Relaxed structures: InAs/Al0.5Ga0.5As0.125Sb0.875 on InP(001)

Each layer is strained to the substrate's lattice, and an alloy is one quasirandom cell.

A superlattice of the two layers (Al14As27Ga10In24Sb21), relaxed in r2SCAN:
96
Lattice="8.3226 0 0 0 8.3226 0 0 0 37.6863" pbc="T T T"
In 4.159 0.022 0.799
In 4.124 4.143 0.753
In 0.033 4.161 0.775
In 0 8.321 0.83
As 6.234 4.155 2.313
As 2.089 0.005 2.387
As 6.232 0.003 2.38
As 2.085 4.153 2.38
In 6.24 2.098 3.938
In 6.235 6.221 3.928
In 2.081 2.08 3.965
In 2.087 6.24 3.952
As 4.168 2.084 5.53
As 8.315 2.084 5.526
As 4.168 6.236 5.526
As 8.316 6.237 5.513
In 0 4.164 7.102
In 4.162 4.161 7.108
In 4.164 8.32 7.102
In 8.32 8.318 7.096
As 2.079 4.162 8.681
As 6.244 4.162 8.68
As 2.079 8.32 8.68
As 6.243 8.32 8.68
In 2.08 2.082 10.26
In 6.244 2.08 10.254
In 2.082 6.239 10.263
In 6.242 6.241 10.256
As 4.167 2.087 11.834
As 8.319 2.087 11.837
As 4.167 6.235 11.84
As 8.319 6.235 11.837
In 4.165 0.002 13.403
In 4.18 4.159 13.427
In 8.305 4.161 13.427
In 8.322 8.321 13.401
As 2.081 0 14.969
As 6.245 0.002 14.982
As 2.081 4.161 14.979
As 6.243 4.16 15.042
In 2.081 2.077 16.542
In 2.083 6.246 16.543
In 6.246 2.049 16.597
In 6.242 6.274 16.592
As 0.03 2.059 18.17
As 4.136 2.055 18.16
As 0.025 6.268 18.168
As 4.138 6.268 18.162
Al 0.015 4.162 19.465
Al 4.151 4.162 19.453
Al 0.102 0.004 19.553
Ga 4.075 0.001 19.563
As 2.084 0.003 21.043
Sb 6.24 0.01 21.047
Sb 6.238 4.153 21.041
Sb 2.09 4.159 21.066
Al 2.103 1.968 22.549
Ga 2.089 6.342 22.531
Al 6.236 6.243 22.614
Al 6.221 2.081 22.651
Sb 0.028 2.059 24.169
Sb 4.134 2.067 24.244
Sb 0.029 6.265 24.151
Sb 4.135 6.261 24.173
Al 0.016 4.168 25.734
Ga 4.131 4.2 25.784
Ga 0.006 8.317 25.753
Ga 4.157 8.289 25.804
Sb 6.251 4.196 27.347
Sb 6.266 8.3 27.337
Sb 2.059 4.187 27.368
Sb 2.059 8.3 27.351
Ga 2.081 2.076 28.881
Al 6.242 2.069 28.903
Ga 1.994 6.25 28.972
Ga 6.333 6.269 28.982
Sb 0.023 2.063 30.47
Sb 4.137 2.05 30.478
As 0.017 6.27 30.453
Sb 4.15 6.264 30.468
Al 0.011 4.28 31.9
Al 4.155 4.164 32.02
Al 0.095 8.215 31.992
Ga 4.061 8.31 32.094
Sb 6.279 4.178 33.543
As 2.047 8.287 33.53
Sb 6.259 8.303 33.533
Sb 2.047 4.183 33.559
Al 2.047 1.956 35.005
Al 6.271 2.074 35.118
Ga 2.076 6.339 35.063
Al 6.236 6.246 35.151
Sb 4.127 2.058 36.613
Sb 0.033 2.051 36.68
Sb 0.025 6.269 36.681
Sb 4.126 6.266 36.677
